Relaxed crystal structures

Zn5CoMo6O24 (P-4m2), relaxed in r2SCAN+U:
{"group": "P-4m2", "cell": {"a": 10.277, "c": 10.285}, "sites": [["Zn", "1a", 0, 0, 0], ["Zn", "4k", 0.2503, 0.5, 0.25], ["Co", "1d", 0, 0, 0.5], ["Mo", "1b", 0.5, 0.5, 0], ["Mo", "1c", 0.5, 0.5, 0.5], ["Mo", "4j", 0.2504, 0, 0.7509], ["O", "4j", 0.1509, 0, 0.6114], ["O", "4j", 0.1512, 0, 0.8906], ["O", "4k", 0.3603, 0.5, 0.0992], ["O", "4k", 0.3602, 0.5, 0.4008], ["O", "8l", 0.14, 0.3494, 0.2495]]}

Zn11CoMo12O48 (C2), relaxed in r2SCAN+U:
{"group": "C2", "cell": {"a": 17.19, "b": 24.278, "c": 14.873, "beta": 125.28}, "sites": [["Co", "2b", 0, 0.1457, 0.5], ["Zn", "2b", 0, 0.3545, 0.5], ["Zn", "4c", 0.5727, 0.0728, 0.3541], ["Zn", "4c", 0.2185, 0.927, 0.6452], ["Zn", "4c", 0.6767, 0.1774, 0.1455], ["Zn", "4c", 0.5314, 0.8227, 0.8545], ["Zn", "4c", 0.6046, 0.25, 0.7086], ["Mo", "2b", 0, 0.6469, 0.5], ["Mo", "2b", 0, 0.8533, 0.5], ["Mo", "4c", 0.5736, 0.9265, 0.3532], ["Mo", "4c", 0.2216, 0.0732, 0.6481], ["Mo", "4c", 0.5295, 0.1768, 0.853], ["Mo", "4c", 0.6764, 0.8231, 0.1472], ["Mo", "4c", 0.8966, 0.2502, 0.2933], ["O", "4c", 0.4931, 0.115, 0.2203], ["O", "4c", 0.272, 0.8847, 0.7788], ["O", "4c", 0.7303, 0.11, 0.2283], ["O", "4c", 0.5023, 0.8895, 0.77], ["O", "4c", 0.2992, 0.0784, 0.6071], ["O", "4c", 0.6918, 0.9213, 0.3931], ["O", "4c", 0.0835, 0.3033, 0.1579], ["O", "4c", 0.9262, 0.6969, 0.843], ["O", "4c", 0.4142, 0.8069, 0.3773], ["O", "4c", 0.0363, 0.1939, 0.6224], ["O", "4c", 0.5817, 0.1889, 0.6128], ["O", "4c", 0.9678, 0.8113, 0.3868], ["O", "4c", 0.539, 0.9964, 0.3317], ["O", "4c", 0.2082, 0.0033, 0.6692], ["O", "4c", 0.6235, 0.1665, 0.9928], ["O", "4c", 0.6299, 0.834, 0.0073], ["O", "4c", 0.4379, 0.1053, 0.5361], ["O", "4c", 0.9021, 0.895, 0.465], ["O", "4c", 0.9347, 0.2677, 0.2092], ["O", "4c", 0.7253, 0.7322, 0.7891], ["O", "4c", 0.4337, 0.8984, 0.5424], ["O", "4c", 0.8901, 0.1015, 0.4552], ["O", "4c", 0.7361, 0.271, 0.7971], ["O", "4c", 0.9395, 0.7287, 0.2041]]}

Cu6CoMo4O16 (F-43m), relaxed in r2SCAN+U:
{"group": "F-43m", "cell": {"a": 17.645}, "sites": [["Cu", "24f", 0.1871, 0, 0], ["Co", "4c", 0.25, 0.25, 0.25], ["Mo", "16e", 0.1293, 0.1293, 0.1293], ["O", "16e", 0.187, 0.187, 0.187], ["O", "48h", 0.0713, 0.0713, 0.1874]]}

Ga2Mo3O12 (I-42d), relaxed in r2SCAN+U:
{"group": "I-42d", "cell": {"a": 22.039, "c": 14.39}, "sites": [["Ga", "16e", -0.0156, 0.1103, 0.1294], ["Mo", "16e", -0.0113, 0.106, 0.8764], ["Mo", "8d", 0.0324, 0.25, 0.125], ["O", "16e", -0.0256, 0.1747, 0.8317], ["O", "16e", -0.0146, 0.1067, 1.0007], ["O", "16e", 0.0527, 0.0674, 0.1642], ["O", "16e", 0.9191, 0.063, 0.1612], ["O", "16e", -0.0153, 0.1867, 0.1699], ["O", "16e", 0.077, 0.2784, 0.2108]]}

Zn5CoMo12Si3O48 (I-4), relaxed in r2SCAN+U:
{"group": "I-4", "cell": {"a": 19.122, "c": 19.202}, "sites": [["Co", "2c", 0, 0.5, 0.25], ["Zn", "2d", 0, 0.5, 0.75], ["Zn", "8g", 0.2501, -0.0013, 0.4994], ["Si", "2b", 0, 0, 0.5], ["Si", "4f", 0, 0.5, -0.0013], ["Mo", "8g", 0.1184, 0.1168, 0.5456], ["Mo", "8g", 0.5449, 0.118, 0.1182], ["Mo", "8g", 0.5473, 0.8828, 0.8841], ["O", "8g", 0.0485, 0.0476, 0.5503], ["O", "8g", 0.5503, 0.0483, 0.0492], ["O", "8g", 0.5507, 0.9522, 0.9535], ["O", "8g", 0.1416, 0.139, 0.6271], ["O", "8g", 0.6265, 0.1415, 0.141], ["O", "8g", 0.6295, 0.8607, 0.8621], ["O", "8g", 0.1903, 0.0803, 0.5008], ["O", "8g", 0.1895, 0.9178, 0.4983], ["O", "8g", 0.4998, 0.1898, 0.0816], ["O", "8g", 0.5027, 0.8101, 0.9195], ["O", "8g", 0.0806, 0.5034, 0.1882], ["O", "8g", 0.0814, 0.4995, 0.8098]]}

Li4Zn7CoMo8Re4O48 (R3m), relaxed in r2SCAN+U:
{"group": "R3m", "cell": {"a": 15.902, "c": 39.085}, "sites": [["Co", "3a", 0, 0, 0.9228], ["Zn", "9b", 0.8994, 0.1006, 0.025], ["Mo", "3a", 0, 0, 0.0801], ["Mo", "9b", 0.1071, 0.8929, 0.9733], ["O", "3a", 0, 0, 0.1242], ["O", "9b", 0.166, 0.834, 0.9582], ["O", "9b", 0.9394, 0.0606, 0.0645], ["O", "9b", 0.0656, 0.9344, 0.9385], ["O", "18c", 0.8068, 0.9944, 0.9987], ["Mo", "3a", 0, 0, 0.3303], ["Mo", "9b", 0.1079, 0.8921, 0.2226], ["O", "3a", 0, 0, 0.3739], ["O", "9b", 0.1663, 0.8337, 0.2081], ["Zn", "3a", 0, 0, 0.1754], ["Zn", "9b", 0.9009, 0.0991, 0.2743], ["O", "9b", 0.9388, 0.0612, 0.3149], ["O", "9b", 0.067, 0.933, 0.1871], ["O", "18c", 0.8049, 0.9943, 0.2481], ["Re", "3a", 0, 0, 0.8274], ["Re", "9b", 0.1044, 0.8956, 0.7235], ["O", "3a", 0, 0, 0.8717], ["O", "9b", 0.1636, 0.8364, 0.7088], ["Li", "3a", 0, 0, 0.6708], ["Li", "9b", 0.8946, 0.1054, 0.7757], ["O", "9b", 0.9413, 0.0587, 0.8122], ["O", "9b", 0.0644, 0.9356, 0.6896], ["O", "18c", 0.8126, 0.9943, 0.7481]]}

Cd4Zn7CoMo12O48 (C2), relaxed in r2SCAN+U:
{"group": "C2", "cell": {"a": 17.492, "b": 24.71, "c": 15.197, "beta": 125.66}, "sites": [["Co", "2b", 0, 0.1426, 0.5], ["Zn", "2b", 0, 0.3511, 0.5], ["Cd", "4c", 0.5674, 0.0757, 0.3543], ["Zn", "4c", 0.2215, 0.9294, 0.6393], ["Zn", "4c", 0.6758, 0.1769, 0.1474], ["Cd", "4c", 0.5331, 0.8184, 0.8563], ["Zn", "4c", 0.5935, 0.259, 0.7085], ["Mo", "2b", 0, 0.6582, 0.5], ["Mo", "2b", 0, 0.8596, 0.5], ["Mo", "4c", 0.5825, 0.9241, 0.371], ["Mo", "4c", 0.224, 0.0732, 0.6587], ["Mo", "4c", 0.5336, 0.1829, 0.8579], ["Mo", "4c", 0.6825, 0.825, 0.1544], ["Mo", "4c", 0.8966, 0.2453, 0.2989], ["O", "4c", 0.4758, 0.1221, 0.208], ["O", "4c", 0.2788, 0.8844, 0.7668], ["O", "4c", 0.7268, 0.1077, 0.2173], ["O", "4c", 0.4875, 0.8873, 0.75], ["O", "4c", 0.2963, 0.0838, 0.615], ["O", "4c", 0.7001, 0.9243, 0.4119], ["O", "4c", 0.0915, 0.2953, 0.1555], ["O", "4c", 0.9275, 0.6942, 0.8438], ["O", "4c", 0.421, 0.8039, 0.3775], ["O", "4c", 0.0317, 0.1916, 0.6166], ["O", "4c", 0.5726, 0.1989, 0.6156], ["O", "4c", 0.973, 0.8185, 0.3904], ["O", "4c", 0.5406, 0.9912, 0.3478], ["O", "4c", 0.2183, 0.003, 0.6768], ["O", "4c", 0.6268, 0.1775, 0.997], ["O", "4c", 0.6383, 0.8417, 0.0196], ["O", "4c", 0.4291, 0.1169, 0.5198], ["O", "4c", 0.9024, 0.9007, 0.4608], ["O", "4c", 0.9211, 0.2581, 0.2036], ["O", "4c", 0.723, 0.7275, 0.769], ["O", "4c", 0.425, 0.8938, 0.5288], ["O", "4c", 0.8893, 0.0987, 0.4404], ["O", "4c", 0.7239, 0.2787, 0.7934], ["O", "4c", 0.9454, 0.7367, 0.2025]]}

Cd4Zn7CoMo12O48 (C2), relaxed in HSE06:
{"group": "C2", "cell": {"a": 17.518, "b": 24.771, "c": 15.228, "beta": 125.61}, "sites": [["Co", "2b", 0, 0.1428, 0.5], ["Zn", "2b", 0, 0.3506, 0.5], ["Cd", "4c", 0.5695, 0.0758, 0.356], ["Zn", "4c", 0.2211, 0.9291, 0.6407], ["Zn", "4c", 0.6758, 0.1766, 0.1471], ["Cd", "4c", 0.5319, 0.8192, 0.8548], ["Zn", "4c", 0.5935, 0.2586, 0.7083], ["Mo", "2b", 0, 0.6583, 0.5], ["Mo", "2b", 0, 0.8589, 0.5], ["Mo", "4c", 0.5811, 0.9241, 0.3684], ["Mo", "4c", 0.2227, 0.0734, 0.6561], ["Mo", "4c", 0.5323, 0.182, 0.8572], ["Mo", "4c", 0.6834, 0.8256, 0.1547], ["Mo", "4c", 0.8967, 0.2454, 0.2994], ["O", "4c", 0.4792, 0.1216, 0.2086], ["O", "4c", 0.2769, 0.8855, 0.7707], ["O", "4c", 0.7277, 0.1077, 0.2212], ["O", "4c", 0.4914, 0.8899, 0.7535], ["O", "4c", 0.2936, 0.0838, 0.6118], ["O", "4c", 0.6969, 0.9221, 0.4068], ["O", "4c", 0.0952, 0.2977, 0.1613], ["O", "4c", 0.9272, 0.6947, 0.8426], ["O", "4c", 0.4184, 0.8026, 0.3784], ["O", "4c", 0.0338, 0.1918, 0.6171], ["O", "4c", 0.5727, 0.1986, 0.6139], ["O", "4c", 0.9745, 0.8181, 0.3921], ["O", "4c", 0.5439, 0.9913, 0.3503], ["O", "4c", 0.2171, 0.0039, 0.6739], ["O", "4c", 0.6238, 0.1759, 0.995], ["O", "4c", 0.6366, 0.8396, 0.0195], ["O", "4c", 0.4308, 0.1174, 0.5214], ["O", "4c", 0.9029, 0.8994, 0.4598], ["O", "4c", 0.9257, 0.2596, 0.2097], ["O", "4c", 0.7221, 0.7276, 0.773], ["O", "4c", 0.4274, 0.8932, 0.5337], ["O", "4c", 0.8896, 0.0988, 0.4413], ["O", "4c", 0.7238, 0.2796, 0.7933], ["O", "4c", 0.9448, 0.7346, 0.202]]}

MnHf3Mo8O32 (R-3m), relaxed in r2SCAN+U:
{"group": "R-3m", "cell": {"a": 11.725, "c": 27.585}, "sites": [["Mn", "3a", 0, 0, 0], ["Hf", "9d", 0.5, 0, 0.5], ["Mo", "6c", 0, 0, 0.2316], ["Mo", "18h", 0.1351, 0.8649, 0.0865], ["O", "6c", 0, 0, 0.2924], ["O", "18h", 0.9166, 0.0834, 0.2096], ["O", "18h", 0.2111, 0.7889, 0.0625], ["O", "18h", 0.0753, 0.9247, 0.0387], ["O", "36i", 0.2494, 0.0005, 0.1234]]}

Mg11CoMo12O48 (C2), relaxed in r2SCAN+U:
{"group": "C2", "cell": {"a": 17.288, "b": 24.478, "c": 14.986, "beta": 125.26}, "sites": [["Co", "2b", 0, 0.1464, 0.5], ["Mg", "2b", 0, 0.3541, 0.5], ["Mg", "4c", 0.5732, 0.073, 0.3543], ["Mg", "4c", 0.2186, 0.9273, 0.6459], ["Mg", "4c", 0.6773, 0.1769, 0.1459], ["Mg", "4c", 0.5312, 0.8232, 0.8541], ["Mg", "4c", 0.6041, 0.25, 0.7083], ["Mo", "2b", 0, 0.6475, 0.5], ["Mo", "2b", 0, 0.8524, 0.5], ["Mo", "4c", 0.5737, 0.9264, 0.3526], ["Mo", "4c", 0.2204, 0.0739, 0.6468], ["Mo", "4c", 0.5288, 0.1761, 0.8526], ["Mo", "4c", 0.6764, 0.8241, 0.1473], ["Mo", "4c", 0.898, 0.2498, 0.2952], ["O", "4c", 0.4936, 0.1147, 0.2198], ["O", "4c", 0.2735, 0.8856, 0.7805], ["O", "4c", 0.7321, 0.1099, 0.2302], ["O", "4c", 0.5019, 0.8904, 0.7704], ["O", "4c", 0.2987, 0.0795, 0.6079], ["O", "4c", 0.6909, 0.9207, 0.3915], ["O", "4c", 0.0843, 0.3046, 0.1586], ["O", "4c", 0.9255, 0.6957, 0.8413], ["O", "4c", 0.4143, 0.8055, 0.379], ["O", "4c", 0.0341, 0.1941, 0.6212], ["O", "4c", 0.5811, 0.1894, 0.6115], ["O", "4c", 0.9699, 0.8105, 0.3886], ["O", "4c", 0.5417, 0.996, 0.3339], ["O", "4c", 0.2068, 0.0043, 0.6654], ["O", "4c", 0.6212, 0.1665, 0.9918], ["O", "4c", 0.6296, 0.8335, 0.0082], ["O", "4c", 0.4396, 0.1062, 0.5375], ["O", "4c", 0.902, 0.8937, 0.4623], ["O", "4c", 0.9356, 0.2688, 0.2124], ["O", "4c", 0.7224, 0.7309, 0.7873], ["O", "4c", 0.4355, 0.898, 0.5457], ["O", "4c", 0.8905, 0.1024, 0.4553], ["O", "4c", 0.7352, 0.2732, 0.796], ["O", "4c", 0.9393, 0.7269, 0.2038]]}

Cd4Zn7CoMo12O48 (P1), relaxed in r2SCAN+U:
{"group": "P1", "cell": {"a": 15.177, "b": 15.174, "c": 15.179, "alpha": 109.38, "beta": 109.48, "gamma": 109.56}, "sites": [["Co", "1a", 0.4966, 0.6395, 0.3487], ["Cd", "1a", 0.8537, 0.1453, 0.5001], ["Cd", "1a", 0.6449, 0.3531, 0.4998], ["Cd", "1a", 0.3533, 0.8535, 0.7085], ["Cd", "1a", 0.1452, 0.6454, 0.2916], ["Zn", "1a", 0.3599, 0.5027, 0.6522], ["Zn", "1a", 0.291, 0.1479, 0.6516], ["Zn", "1a", 0.8514, 0.7081, 0.3477], ["Zn", "1a", 0.5025, 0.8512, 0.1428], ["Zn", "1a", 0.1477, 0.4957, 0.8569], ["Zn", "1a", 0.708, 0.359, 0.8566], ["Zn", "1a", 0.6395, 0.2911, 0.1432], ["Mo", "1a", 0.3581, 0.6395, 0.5006], ["Mo", "1a", 0.1399, 0.8594, 0.4996], ["Mo", "1a", 0.647, 0.5014, 0.3469], ["Mo", "1a", 0.4975, 0.3536, 0.6535], ["Mo", "1a", 0.1552, 0.2989, 0.6541], ["Mo", "1a", 0.7004, 0.8441, 0.3461], ["Mo", "1a", 0.3534, 0.6997, 0.8561], ["Mo", "1a", 0.2986, 0.6455, 0.1436], ["Mo", "1a", 0.8439, 0.4974, 0.1437], ["Mo", "1a", 0.5016, 0.1549, 0.856], ["Mo", "1a", 0.6395, 0.1397, 0.2805], ["Mo", "1a", 0.8589, 0.3583, 0.7193], ["O", "1a", 0.3769, 0.6061, 0.2194], ["O", "1a", 0.3937, 0.6224, 0.7808], ["O", "1a", 0.3861, 0.1572, 0.7805], ["O", "1a", 0.8425, 0.6134, 0.2189], ["O", "1a", 0.6224, 0.8424, 0.2289], ["O", "1a", 0.1574, 0.3763, 0.7717], ["O", "1a", 0.6133, 0.3929, 0.7706], ["O", "1a", 0.6053, 0.3857, 0.2287], ["O", "1a", 0.2302, 0.3845, 0.6199], ["O", "1a", 0.6151, 0.7695, 0.3808], ["O", "1a", 0.7669, 0.6102, 0.3804], ["O", "1a", 0.3881, 0.2337, 0.6189], ["O", "1a", 0.7696, 0.3888, 0.1554], ["O", "1a", 0.6107, 0.2289, 0.8447], ["O", "1a", 0.2336, 0.614, 0.8456], ["O", "1a", 0.3838, 0.7653, 0.1536], ["O", "1a", 0.5981, 0.2059, 0.3635], ["O", "1a", 0.7919, 0.3991, 0.6361], ["O", "1a", 0.842, 0.234, 0.6361], ["O", "1a", 0.7637, 0.1564, 0.3641], ["O", "1a", 0.4006, 0.764, 0.6088], ["O", "1a", 0.2335, 0.5993, 0.3939], ["O", "1a", 0.1565, 0.7929, 0.3919], ["O", "1a", 0.2063, 0.8423, 0.607], ["O", "1a", 0.544, 0.5351, 0.3259], ["O", "1a", 0.4653, 0.4576, 0.6771], ["O", "1a", 0.2105, 0.2177, 0.6766], ["O", "1a", 0.7805, 0.7877, 0.3225], ["O", "1a", 0.4573, 0.781, 0.9924], ["O", "1a", 0.2172, 0.5413, 0.0074], ["O", "1a", 0.7876, 0.464, 0.007], ["O", "1a", 0.5348, 0.211, 0.9925], ["O", "1a", 0.3424, 0.5422, 0.5425], ["O", "1a", 0.454, 0.6547, 0.457], ["O", "1a", 0.0006, 0.8014, 0.4572], ["O", "1a", 0.1985, 0.9988, 0.5422], ["O", "1a", 0.6557, 0.1982, 0.1997], ["O", "1a", 0.8012, 0.3427, 0.8008], ["O", "1a", 0.9983, 0.4553, 0.7999], ["O", "1a", 0.5426, 0.0005, 0.1992], ["O", "1a", 0.5246, 0.3297, 0.5463], ["O", "1a", 0.6721, 0.4739, 0.4539], ["O", "1a", 0.7839, 0.9784, 0.4533], ["O", "1a", 0.0207, 0.2165, 0.5471], ["O", "1a", 0.4736, 0.0204, 0.8048], ["O", "1a", 0.9783, 0.5247, 0.1948], ["O", "1a", 0.2164, 0.67, 0.196], ["O", "1a", 0.3285, 0.7821, 0.804]]}

Cd4Zn7CoMo12O48 (P1), relaxed in r2SCAN+U:
{"group": "P1", "cell": {"a": 9.367, "b": 10.892, "c": 11.066, "alpha": 81.57, "beta": 65.26, "gamma": 88.54}, "sites": [["Cd", "1a", 0, 0, 0], ["Cd", "1a", 0.098, 0.5049, 0.7927], ["Cd", "1a", 0.4323, 0.8462, 0.1297], ["Cd", "1a", 0.6648, 0.6586, 0.6638], ["Zn", "1a", 0.1953, 0.5864, 0.2298], ["Zn", "1a", 0.3259, 0.3348, 0.3337], ["Zn", "1a", 0.5322, 0.9239, 0.5598], ["Zn", "1a", 0.5669, 0.5789, 0.2301], ["Zn", "1a", 0.7719, 0.1699, 0.4588], ["Zn", "1a", 0.8592, 0.2544, 0.8953], ["Zn", "1a", 0.9025, 0.9199, 0.5651], ["Co", "1a", 0.2348, 0.2494, 0.8958], ["Mo", "1a", 0.1267, 0.1011, 0.2405], ["Mo", "1a", 0.1694, 0.108, 0.651], ["Mo", "1a", 0.2649, 0.7371, 0.4703], ["Mo", "1a", 0.303, 0.7448, 0.8922], ["Mo", "1a", 0.4688, 0.4104, 0.5563], ["Mo", "1a", 0.4958, 0.4353, 0.9919], ["Mo", "1a", 0.5988, 0.0685, 0.801], ["Mo", "1a", 0.6316, 0.0959, 0.2331], ["Mo", "1a", 0.7938, 0.7603, 0.9008], ["Mo", "1a", 0.8304, 0.7674, 0.322], ["Mo", "1a", 0.9324, 0.3962, 0.1418], ["Mo", "1a", 0.9712, 0.4021, 0.5553], ["O", "1a", 0.0012, 0.6882, 0.3038], ["O", "1a", 0.0214, 0.3523, 0.972], ["O", "1a", 0.0318, 0.0133, 0.6367], ["O", "1a", 0.068, 0.4912, 0.1584], ["O", "1a", 0.0834, 0.153, 0.8206], ["O", "1a", 0.0918, 0.8142, 0.4922], ["O", "1a", 0.1239, 0.1262, 0.0759], ["O", "1a", 0.1424, 0.4583, 0.4026], ["O", "1a", 0.1666, 0.8584, 0.9024], ["O", "1a", 0.2048, 0.2341, 0.2635], ["O", "1a", 0.2142, 0.2401, 0.5263], ["O", "1a", 0.2173, 0.6013, 0.5874], ["O", "1a", 0.2369, 0.6081, 0.8671], ["O", "1a", 0.2558, 0.9819, 0.2295], ["O", "1a", 0.2992, 0.3628, 0.7116], ["O", "1a", 0.3039, 0.7185, 0.0581], ["O", "1a", 0.3425, 0.0315, 0.6277], ["O", "1a", 0.3506, 0.6874, 0.3036], ["O", "1a", 0.3637, 0.3415, 0.9688], ["O", "1a", 0.4027, 0.8277, 0.4907], ["O", "1a", 0.4073, 0.477, 0.1624], ["O", "1a", 0.4224, 0.1412, 0.8263], ["O", "1a", 0.4502, 0.4452, 0.3981], ["O", "1a", 0.4726, 0.803, 0.7391], ["O", "1a", 0.4996, 0.2153, 0.2531], ["O", "1a", 0.5374, 0.5721, 0.875], ["O", "1a", 0.5469, 0.5436, 0.5775], ["O", "1a", 0.5543, 0.9316, 0.9176], ["O", "1a", 0.5567, 0.9627, 0.2091], ["O", "1a", 0.5994, 0.2899, 0.5367], ["O", "1a", 0.6236, 0.7005, 0.0527], ["O", "1a", 0.6489, 0.0603, 0.3915], ["O", "1a", 0.6737, 0.3643, 0.9645], ["O", "1a", 0.6895, 0.0275, 0.6303], ["O", "1a", 0.6936, 0.6789, 0.2977], ["O", "1a", 0.7309, 0.1606, 0.8263], ["O", "1a", 0.742, 0.8167, 0.4887], ["O", "1a", 0.7595, 0.4725, 0.1632], ["O", "1a", 0.7916, 0.7877, 0.7353], ["O", "1a", 0.8022, 0.1453, 0.0778], ["O", "1a", 0.842, 0.5214, 0.5698], ["O", "1a", 0.8575, 0.8971, 0.928], ["O", "1a", 0.8827, 0.9035, 0.2052], ["O", "1a", 0.8865, 0.2637, 0.2663], ["O", "1a", 0.892, 0.27, 0.532], ["O", "1a", 0.9311, 0.6474, 0.8888], ["O", "1a", 0.9541, 0.0456, 0.393], ["O", "1a", 0.9757, 0.375, 0.72]]}

Cd4Zn7CoMo12O48 (P1), relaxed in r2SCAN+U:
{"group": "P1", "cell": {"a": 14.401, "b": 7.596, "c": 7.587, "alpha": 98.98, "beta": 90.45, "gamma": 90.31}, "sites": [["Co", "1a", 0.1648, 0.4552, 0.7922], ["Zn", "1a", 0.1651, 0.9646, 0.2811], ["Zn", "1a", 0.1654, 0.532, 0.2166], ["Zn", "1a", 0.1657, 0.0298, 0.7141], ["Zn", "1a", 0.4865, 0.4686, 0.785], ["Zn", "1a", 0.486, 0.97, 0.2851], ["Zn", "1a", 0.4864, 0.5362, 0.2196], ["Zn", "1a", 0.4865, 0.0362, 0.7185], ["Cd", "1a", 0.8257, 0.4817, 0.768], ["Cd", "1a", 0.8259, 0.9814, 0.2669], ["Cd", "1a", 0.8259, 0.5189, 0.2316], ["Cd", "1a", 0.826, 0.0181, 0.7313], ["Mo", "1a", 0.0036, 0.2128, 0.0232], ["Mo", "1a", 0.0036, 0.713, 0.5233], ["Mo", "1a", 0.0035, 0.7724, 0.9624], ["Mo", "1a", 0.0027, 0.2731, 0.4626], ["Mo", "1a", 0.3265, 0.2187, 0.0329], ["Mo", "1a", 0.3262, 0.7188, 0.5325], ["Mo", "1a", 0.3257, 0.7818, 0.9693], ["Mo", "1a", 0.3246, 0.2825, 0.4701], ["Mo", "1a", 0.6487, 0.2269, 0.0363], ["Mo", "1a", 0.6488, 0.7268, 0.5364], ["Mo", "1a", 0.6481, 0.7867, 0.9763], ["Mo", "1a", 0.6483, 0.2865, 0.4763], ["O", "1a", 0.0726, 0.6554, 0.7692], ["O", "1a", 0.072, 0.1569, 0.2684], ["O", "1a", 0.0718, 0.5193, 0.4063], ["O", "1a", 0.0726, 0.0198, 0.9067], ["O", "1a", 0.3959, 0.6677, 0.7747], ["O", "1a", 0.3954, 0.1689, 0.2741], ["O", "1a", 0.3958, 0.5244, 0.4192], ["O", "1a", 0.3963, 0.0251, 0.919], ["O", "1a", 0.7218, 0.693, 0.7789], ["O", "1a", 0.7219, 0.1929, 0.2788], ["O", "1a", 0.722, 0.5292, 0.4428], ["O", "1a", 0.722, 0.0296, 0.9427], ["O", "1a", 0.9297, 0.3071, 0.2197], ["O", "1a", 0.9301, 0.8069, 0.7208], ["O", "1a", 0.9296, 0.4704, 0.5568], ["O", "1a", 0.9302, 0.9708, 0.056], ["O", "1a", 0.2555, 0.3325, 0.2267], ["O", "1a", 0.2562, 0.8327, 0.7273], ["O", "1a", 0.255, 0.4756, 0.5838], ["O", "1a", 0.2557, 0.9763, 0.0823], ["O", "1a", 0.5795, 0.3431, 0.23], ["O", "1a", 0.5795, 0.8432, 0.7302], ["O", "1a", 0.5795, 0.4801, 0.5925], ["O", "1a", 0.5794, 0.9805, 0.0925], ["O", "1a", 0.0865, 0.3879, 0.0153], ["O", "1a", 0.0859, 0.887, 0.5161], ["O", "1a", 0.086, 0.7664, 0.1372], ["O", "1a", 0.0859, 0.2652, 0.6349], ["O", "1a", 0.408, 0.3913, 0.0161], ["O", "1a", 0.4083, 0.8908, 0.516], ["O", "1a", 0.4086, 0.7661, 0.1412], ["O", "1a", 0.4081, 0.2654, 0.6407], ["O", "1a", 0.733, 0.3876, 0.0035], ["O", "1a", 0.733, 0.8874, 0.5033], ["O", "1a", 0.7329, 0.7539, 0.1368], ["O", "1a", 0.733, 0.2536, 0.637], ["O", "1a", 0.919, 0.6123, 0.996], ["O", "1a", 0.9185, 0.112, 0.4954], ["O", "1a", 0.9193, 0.2459, 0.8621], ["O", "1a", 0.9187, 0.7461, 0.3629], ["O", "1a", 0.2433, 0.6111, 0.9869], ["O", "1a", 0.2431, 0.109, 0.4849], ["O", "1a", 0.243, 0.2347, 0.8601], ["O", "1a", 0.2432, 0.7348, 0.361], ["O", "1a", 0.5659, 0.6126, 0.9835], ["O", "1a", 0.5658, 0.1126, 0.4833], ["O", "1a", 0.5658, 0.2342, 0.8624], ["O", "1a", 0.5658, 0.7338, 0.3626]]}

Cs2BaMo2O8 (R-3m), relaxed in r2SCAN+U:
{"group": "R-3m", "cell": {"a": 6.177, "c": 23.344}, "sites": [["Ba", "3a", 0, 0, 0], ["Cs", "6c", 0, 0, 0.1967], ["Mo", "6c", 0, 0, 0.3967], ["O", "6c", 0, 0, 0.3215], ["O", "18h", 0.1761, 0.8239, 0.0876]]}
